Relaxed structures: Pnna GeAsSe(001) on Fm-3m CaO(100)

2 cells of GeAsSe(001) on 9 of CaO(100), with [010] along [011]; the film is strained by −0.1% and −0.2% in the plane and +0.3% along its normal. The learned potential PET-MAD placed the film on the substrate, for up to three pairs of terminations. DFT then relaxed up to 6 Å on each side of the interface, with the rest of the substrate held and the rest of the film rigid, and the same atoms of each slab alone.

The interface (32 As, 72 Ca, 32 Ge, 72 O and 32 Se atoms), relaxed in r2SCAN+rVV10:
240
Lattice="10.1675 0 0 0 10.1675 0 0 0 56" pbc="T T F"
Ca 1.696 1.692 7.543
Ca 5.085 1.692 7.543
Ca 8.474 1.692 7.543
Ca 1.696 5.081 7.543
Ca 5.085 5.081 7.543
Ca 8.474 5.081 7.543
Ca 1.696 8.47 7.543
Ca 5.085 8.47 7.543
Ca 8.474 8.47 7.543
O -0.001 3.386 7.574
O 3.389 3.386 7.574
O 6.778 3.386 7.574
O -0.001 6.775 7.574
O 3.389 6.775 7.574
O 6.778 6.775 7.574
O -0.001 10.165 7.574
O 3.389 10.165 7.574
O 6.778 10.165 7.574
O 1.694 1.694 9.919
O 5.083 1.694 9.919
O 8.472 1.694 9.919
Ca 0.001 3.388 9.909
Ca 3.39 3.388 9.909
Ca 6.779 3.388 9.909
O 1.694 5.084 9.919
O 5.083 5.084 9.919
O 8.472 5.084 9.919
Ca 0.001 6.777 9.909
Ca 3.39 6.777 9.909
Ca 6.779 6.777 9.909
O 1.694 8.473 9.919
O 5.083 8.473 9.919
O 8.472 8.473 9.919
Ca 0.001 10.166 9.909
Ca 3.39 10.166 9.909
Ca 6.779 10.166 9.909
O 0 0 12.3
O 3.389 0 12.3
O 6.778 0 12.3
Ca 1.695 1.695 12.3
Ca 5.084 1.695 12.3
Ca 8.473 1.695 12.3
O 0 3.389 12.3
O 3.389 3.389 12.3
O 6.778 3.389 12.3
Ca 1.695 5.084 12.3
Ca 5.084 5.084 12.3
Ca 8.473 5.084 12.3
O 0 6.778 12.3
O 3.389 6.778 12.3
O 6.778 6.778 12.3
Ca 1.695 8.473 12.3
Ca 5.084 8.473 12.3
Ca 8.473 8.473 12.3
Ca 0 0 14.697
Ca 3.389 0 14.697
Ca 6.778 0 14.697
O 1.695 1.695 14.697
O 5.084 1.695 14.697
O 8.473 1.695 14.697
Ca 0 3.389 14.697
Ca 3.389 3.389 14.697
Ca 6.778 3.389 14.697
O 1.695 5.084 14.697
O 5.084 5.084 14.697
O 8.473 5.084 14.697
Ca 0 6.778 14.697
Ca 3.389 6.778 14.697
Ca 6.778 6.778 14.697
O 1.695 8.473 14.697
O 5.084 8.473 14.697
O 8.473 8.473 14.697
O 0 0 17.093
O 3.389 0 17.093
O 6.778 0 17.093
Ca 1.695 1.695 17.093
Ca 5.084 1.695 17.093
Ca 8.473 1.695 17.093
O 0 3.389 17.093
O 3.389 3.389 17.093
O 6.778 3.389 17.093
Ca 1.695 5.084 17.093
Ca 5.084 5.084 17.093
Ca 8.473 5.084 17.093
O 0 6.778 17.093
O 3.389 6.778 17.093
O 6.778 6.778 17.093
Ca 1.695 8.473 17.093
Ca 5.084 8.473 17.093
Ca 8.473 8.473 17.093
Ca 0 0 19.49
Ca 3.389 0 19.49
Ca 6.778 0 19.49
O 1.695 1.695 19.49
O 5.084 1.695 19.49
O 8.473 1.695 19.49
Ca 0 3.389 19.49
Ca 3.389 3.389 19.49
Ca 6.778 3.389 19.49
O 1.695 5.084 19.49
O 5.084 5.084 19.49
O 8.473 5.084 19.49
Ca 0 6.778 19.49
Ca 3.389 6.778 19.49
Ca 6.778 6.778 19.49
O 1.695 8.473 19.49
O 5.084 8.473 19.49
O 8.473 8.473 19.49
O 3.386 0.003 21.886
Ca 1.69 1.694 21.876
Ca 5.09 1.692 21.882
Ca 8.466 1.693 21.88
O 0 3.387 21.879
O 3.386 3.387 21.89
O 6.776 3.39 21.889
Ca 1.691 5.086 21.881
Ca 5.08 5.085 21.877
Ca 8.474 5.081 21.876
O 0.001 6.781 21.892
O 3.384 6.777 21.886
O 6.777 6.776 21.885
Ca 1.698 8.469 21.881
Ca 5.082 8.473 21.878
Ca 8.467 8.474 21.881
O 0 10.164 21.89
O 6.777 10.166 21.891
Ca 3.386 0.01 24.245
O 1.685 1.694 24.213
O 5.087 1.689 24.211
O 8.472 1.697 24.201
Ca 3.387 3.385 24.237
Ca 10.161 3.384 24.246
O 1.687 5.08 24.218
O 5.074 5.088 24.198
O 8.482 5.078 24.196
Ca 6.777 6.766 24.24
O 1.704 8.472 24.221
O 5.073 8.47 24.194
O 8.467 8.472 24.207
Ca 10.165 10.158 24.239
Ca 6.77 3.403 24.262
Ca 3.39 6.772 24.264
Ca 10.159 6.786 24.254
Ca 6.777 10.159 24.284
Se 8.219 1.246 27.189
Se 5.073 3.078 27.201
Se 8.216 6.36 27.212
Se 5.165 8.272 27.192
As 0.73 3.87 27.416
As 2.457 5.622 27.414
As 2.457 0.484 27.466
As 0.686 8.942 27.471
Ge 6.64 2.144 28.716
Ge 6.681 7.312 28.749
Ge 4.14 4.535 28.85
Ge 9.193 4.923 28.845
Ge 4.122 9.567 28.916
Ge 9.193 10.051 28.91
Ge 1.592 2.199 29.023
Ge 1.573 7.253 29.051
As 7.526 3.842 30.283
As 5.8 5.602 30.305
As 5.773 0.512 30.353
As 7.54 8.965 30.367
Se -0.001 1.333 30.527
Se 3.175 3.118 30.504
Se 10.142 6.329 30.514
Se 3.164 8.131 30.55
Se 3.138 0.567 33.174
Se 0.016 3.806 33.168
Se 3.138 5.651 33.174
Se 0.016 8.89 33.168
As 7.54 1.32 33.405
As 5.779 3.058 33.414
As 7.54 6.404 33.405
As 5.779 8.142 33.414
Ge 1.578 4.725 34.677
Ge 1.578 9.808 34.677
Ge 4.113 1.95 34.841
Ge 9.216 2.417 34.834
Ge 4.113 7.034 34.841
Ge 9.216 7.501 34.834
Ge 6.67 4.73 35.001
Ge 6.67 9.814 35.001
As 0.702 1.317 36.281
As 2.461 3.055 36.278
As 0.702 6.401 36.281
As 2.461 8.139 36.278
Se 5.077 0.529 36.493
Se 8.262 3.842 36.492
Se 5.077 5.612 36.493
Se 8.262 8.925 36.492
Se 8.254 1.302 39.127
Se 5.075 3.075 39.113
Se 8.254 6.386 39.127
Se 5.075 8.159 39.113
As 2.473 0.512 39.333
As 0.706 3.862 39.344
As 2.473 5.596 39.333
As 0.706 8.946 39.344
Ge 6.658 2.187 40.614
Ge 6.658 7.271 40.614
Ge 4.118 4.488 40.777
Ge 9.212 4.956 40.781
Ge 4.118 9.572 40.777
Ge 9.212 10.04 40.781
Ge 1.586 2.18 40.935
Ge 1.586 7.263 40.935
As 5.784 0.514 42.206
As 7.539 3.857 42.209
As 5.784 5.598 42.206
As 7.539 8.941 42.209
Se 0.023 1.256 42.442
Se 3.14 3.106 42.445
Se 0.023 6.34 42.442
Se 3.14 8.189 42.445
Se 3.179 0.543 45.079
Se 10.146 3.834 45.07
Se 3.179 5.627 45.079
Se 10.146 8.918 45.07
As 7.53 1.321 45.344
As 7.53 6.405 45.344
As 5.779 3.063 45.352
As 5.779 8.147 45.352
Ge 1.577 4.729 46.55
Ge 1.577 9.813 46.55
Ge 9.209 2.429 46.745
Ge 9.209 7.513 46.745
Ge 4.113 1.947 46.76
Ge 4.113 7.031 46.76
Ge 6.663 4.734 46.945
Ge 6.663 9.817 46.945
As 0.709 1.312 48.157
As 2.438 3.06 48.161
As 0.709 6.396 48.157
As 2.438 8.143 48.161
Se 5.089 0.565 48.437
Se 8.243 3.808 48.428
Se 5.089 5.649 48.437
Se 8.243 8.892 48.428

The strained slab of Pnna GeAsSe(001) alone (32 As, 32 Ge and 32 Se atoms), relaxed in r2SCAN+rVV10:
96
Lattice="10.1675 0 0 0 10.1675 0 0 0 34.56" pbc="T T F"
Se 8.236 1.258 6.662
Se 5.052 3.097 6.658
Se 8.235 6.342 6.661
Se 5.051 8.181 6.658
As 2.419 0.51 6.928
As 0.694 3.841 6.931
As 2.419 5.594 6.929
As 0.694 8.925 6.931
Ge 6.642 2.178 8.135
Ge 6.642 7.261 8.134
Ge 4.098 4.492 8.331
Ge 9.185 4.945 8.335
Ge 4.097 9.575 8.331
Ge 9.186 10.028 8.335
Ge 1.559 2.175 8.539
Ge 1.558 7.259 8.54
As 5.773 0.511 9.74
As 7.507 3.845 9.743
As 5.773 5.595 9.741
As 7.507 8.928 9.742
Se 10.126 1.265 10.009
Se 3.162 3.086 10.006
Se 10.125 6.349 10.01
Se 3.161 8.169 10.006
Se 3.122 0.553 12.645
Se 0 3.793 12.639
Se 3.122 5.637 12.645
Se 0 8.877 12.639
As 7.524 1.307 12.877
As 5.763 3.045 12.886
As 7.524 6.391 12.877
As 5.763 8.129 12.886
Ge 1.562 4.711 14.149
Ge 1.562 9.795 14.149
Ge 4.097 1.937 14.313
Ge 9.2 2.404 14.305
Ge 4.097 7.021 14.313
Ge 9.2 7.488 14.305
Ge 6.654 4.716 14.472
Ge 6.654 9.8 14.472
As 0.686 1.304 15.752
As 2.444 3.042 15.75
As 0.686 6.388 15.752
As 2.444 8.125 15.75
Se 5.061 0.515 15.964
Se 8.246 3.828 15.964
Se 5.061 5.599 15.964
Se 8.246 8.912 15.964
Se 8.238 1.289 18.599
Se 5.059 3.062 18.585
Se 8.238 6.372 18.599
Se 5.059 8.145 18.585
As 2.457 0.499 18.804
As 0.69 3.849 18.816
As 2.457 5.582 18.804
As 0.69 8.933 18.816
Ge 6.642 2.173 20.086
Ge 6.642 7.257 20.086
Ge 4.101 4.475 20.249
Ge 4.101 9.559 20.249
Ge 9.196 4.942 20.252
Ge 9.196 10.026 20.252
Ge 1.57 2.166 20.407
Ge 1.57 7.25 20.407
As 5.768 0.5 21.678
As 7.523 3.843 21.68
As 5.768 5.584 21.678
As 7.523 8.927 21.68
Se 0.007 1.243 21.914
Se 3.124 3.092 21.916
Se 0.007 6.327 21.914
Se 3.124 8.176 21.916
Se 10.13 3.82 24.542
Se 10.13 8.904 24.542
Se 3.163 0.53 24.55
Se 3.163 5.614 24.55
As 7.514 1.308 24.815
As 5.762 3.05 24.823
As 7.514 6.392 24.815
As 5.762 8.133 24.823
Ge 1.561 4.716 26.021
Ge 1.561 9.8 26.021
Ge 4.097 1.934 26.232
Ge 9.193 2.416 26.217
Ge 4.097 7.017 26.232
Ge 9.193 7.499 26.217
Ge 6.646 4.72 26.416
Ge 6.646 9.804 26.416
As 0.692 1.299 27.629
As 2.421 3.046 27.633
As 0.692 6.383 27.629
As 2.421 8.13 27.633
Se 5.073 0.552 27.909
Se 8.226 3.795 27.899
Se 5.073 5.636 27.909
Se 8.226 8.878 27.899
